Relaxed point defects in Ru2AlSi (Fm-3m)

Each is one defect in a periodic cell, named by the atoms that it adds and removes. Nearby atoms may have rearranged, and its site needn't be the most stable one. Unless it was free, the lattice is the bulk crystal's, which may come from another functional.

One Ru vacancy (Al16Ru31Si16), relaxed in r2SCAN:
63
Lattice="-5.8692 5.8692 -5.8692 5.8692 5.8692 -5.8692 5.8692 -5.8692 -5.8692" pbc="T T T"
Ru 4.416 4.416 -16.141
Si 2.946 2.946 -14.677
Al 5.862 2.932 -14.666
Al 2.932 5.862 -14.666
Si 5.833 5.833 -14.636
Ru 1.467 1.467 -13.19
Ru 4.388 1.468 -13.191
Ru 1.468 4.388 -13.191
Ru 4.388 4.388 -13.192
Al 0.044 0.044 -11.694
Al 2.89 2.89 -11.694
Si 5.874 2.946 -11.749
Si 2.946 5.874 -11.749
Al 5.862 5.862 -11.736
Ru 1.467 -1.452 -10.271
Ru 4.388 -1.453 -10.271
Ru -1.452 1.467 -10.271
Ru 4.386 1.467 -10.271
Ru 7.336 1.467 -10.271
Ru -1.453 4.388 -10.271
Ru 1.467 4.386 -10.271
Ru 4.388 4.388 -10.271
Ru 1.467 7.336 -10.271
Si 2.946 -2.939 -8.793
Al 5.862 -2.928 -8.806
Al 2.89 0.044 -8.848
Si 5.874 -0.011 -8.793
Si -2.939 2.946 -8.793
Al 0.044 2.89 -8.848
Al 5.871 2.941 -8.797
Si 2.971 2.971 -8.767
Al -2.928 5.862 -8.806
Si -0.011 5.874 -8.793
Al 2.941 5.871 -8.797
Si 5.858 5.858 -8.808
Ru 1.468 -1.453 -7.351
Ru -1.453 1.468 -7.351
Ru 1.467 1.467 -7.352
Ru 4.388 1.467 -7.351
Ru 1.467 4.388 -7.351
Ru 4.416 -4.402 -7.322
Ru 4.388 -1.454 -7.35
Ru 7.336 1.467 -7.336
Ru -4.402 4.416 -7.322
Ru -1.454 4.388 -7.35
Ru 4.415 4.415 -7.323
Ru 1.467 7.336 -7.336
Al 2.932 -2.928 -5.876
Si 5.833 -2.898 -5.906
Si 2.946 -0.011 -5.865
Al 5.862 0.002 -5.876
Al -2.928 2.932 -5.876
Si -0.011 2.946 -5.865
Al 2.941 2.941 -5.867
Si 5.858 2.93 -5.88
Si -2.898 5.833 -5.906
Al 0.002 5.862 -5.876
Si 2.93 5.858 -5.88
Ru 1.467 -1.467 -4.402
Ru -1.467 1.467 -4.402
Ru 1.467 1.467 -4.402
Ru 4.402 1.467 -4.402
Ru 1.467 4.402 -4.402

One Al vacancy (Al15Ru32Si16), relaxed in r2SCAN:
63
Lattice="-5.8692 5.8692 -5.8692 5.8692 5.8692 -5.8692 5.8692 -5.8692 -5.8692" pbc="T T T"
Ru 4.402 4.402 -13.203
Al 2.932 2.932 -11.738
Si 5.869 2.935 -11.738
Si 2.935 5.869 -11.738
Ru 1.461 1.461 -10.278
Ru 4.405 1.467 -10.271
Ru 7.334 1.467 -10.271
Ru 1.467 4.405 -10.271
Ru 4.402 4.402 -10.274
Ru 1.467 7.334 -10.271
Si 0 0 -8.846
Al 2.932 0 -8.806
Si 5.869 0 -8.804
Al 8.806 0 -8.806
Al 0 2.932 -8.806
Si 2.935 2.935 -8.804
Al 5.869 2.937 -8.801
Si 0 5.869 -8.804
Al 2.937 5.869 -8.801
Al 0 8.806 -8.806
Ru 1.467 -1.467 -7.334
Ru 4.402 -1.465 -7.336
Ru 7.336 -1.465 -7.336
Ru -1.467 1.467 -7.334
Ru 1.467 1.467 -7.334
Ru 4.402 1.465 -7.336
Ru 7.336 1.465 -7.336
Ru -1.465 4.402 -7.336
Ru 1.465 4.402 -7.336
Ru 4.408 4.408 -7.33
Ru -1.465 7.336 -7.336
Ru 1.465 7.336 -7.336
Si 5.869 -2.977 -5.869
Al 2.937 -2.937 -5.869
Al 0 0 -5.869
Si 2.935 0 -5.869
Al 5.869 0 -5.869
Al -2.937 2.937 -5.869
Si 0 2.935 -5.869
Al 2.937 2.937 -5.869
Si 5.869 2.977 -5.869
Si -2.977 5.869 -5.869
Al 0 5.869 -5.869
Si 2.977 5.869 -5.869
Ru 4.408 -4.408 -4.408
Ru 1.467 -1.467 -4.405
Ru 4.402 -1.465 -4.402
Ru -1.467 1.467 -4.405
Ru 1.467 1.467 -4.405
Ru 4.402 1.465 -4.402
Ru -4.408 4.408 -4.408
Ru -1.465 4.402 -4.402
Ru 1.465 4.402 -4.402
Ru 4.408 4.408 -4.408
Si 2.935 -2.935 -2.935
Si 0 0 -2.892
Al 2.932 0 -2.932
Si -2.935 2.935 -2.935
Al 0 2.932 -2.932
Si 2.935 2.935 -2.935
Ru 1.461 -1.461 -1.461
Ru -1.461 1.461 -1.461
Ru 1.461 1.461 -1.461

One Si vacancy (Al16Ru32Si15), relaxed in r2SCAN:
63
Lattice="-5.8692 5.8692 -5.8692 5.8692 5.8692 -5.8692 5.8692 -5.8692 -5.8692" pbc="T T T"
Ru 4.398 4.398 -16.132
Ru 7.34 1.475 -13.209
Ru 4.398 4.398 -13.214
Ru 7.34 4.394 -13.209
Ru 1.475 7.34 -13.209
Ru 4.394 7.34 -13.209
Si 2.935 0.001 -11.737
Si 0.001 2.935 -11.737
Al 2.935 2.935 -11.681
Si 5.868 2.935 -11.737
Si 2.935 5.868 -11.737
Ru 7.34 -1.471 -10.263
Ru 1.443 1.443 -10.296
Ru 4.427 1.443 -10.296
Ru 7.345 1.471 -10.268
Ru 10.263 1.471 -10.268
Ru 1.443 4.427 -10.296
Ru 4.427 4.427 -10.296
Ru -1.471 7.34 -10.263
Ru 1.471 7.345 -10.268
Ru 1.471 10.263 -10.268
Si 0.001 0.001 -8.804
Si 5.868 0.001 -8.804
Al 8.804 0 -8.804
Al 2.935 0.057 -8.804
Al 0.057 2.935 -8.804
Al 5.812 2.935 -8.804
Al 2.935 5.812 -8.804
Si 0.001 5.868 -8.804
Si 5.868 5.868 -8.804
Al 0 8.804 -8.804
Ru 4.398 -4.394 -7.34
Ru 4.398 -1.475 -7.34
Ru 7.34 -1.471 -7.345
Ru 1.443 1.443 -7.312
Ru 4.427 1.443 -7.312
Ru -4.394 4.398 -7.34
Ru -1.475 4.398 -7.34
Ru 1.443 4.427 -7.312
Ru 4.427 4.427 -7.312
Ru -1.471 7.34 -7.345
Al 2.935 -2.935 -5.869
Al 0 0 -5.869
Si 2.935 0.001 -5.87
Al 5.869 0 -5.869
Al -2.935 2.935 -5.869
Si 0.001 2.935 -5.87
Al 2.935 2.935 -5.926
Si 5.868 2.935 -5.87
Al 0 5.869 -5.869
Si 2.935 5.868 -5.87
Ru 1.475 -1.471 -4.398
Ru 4.394 -1.471 -4.398
Ru -1.471 1.475 -4.398
Ru 1.471 1.471 -4.394
Ru -1.471 4.394 -4.398
Si 2.935 -2.935 -2.935
Al 2.935 0 -2.935
Si -2.935 2.935 -2.935
Al 0 2.935 -2.935
Si 2.935 2.935 -2.935
Ru 1.471 1.471 -1.475
Al 0 0 0
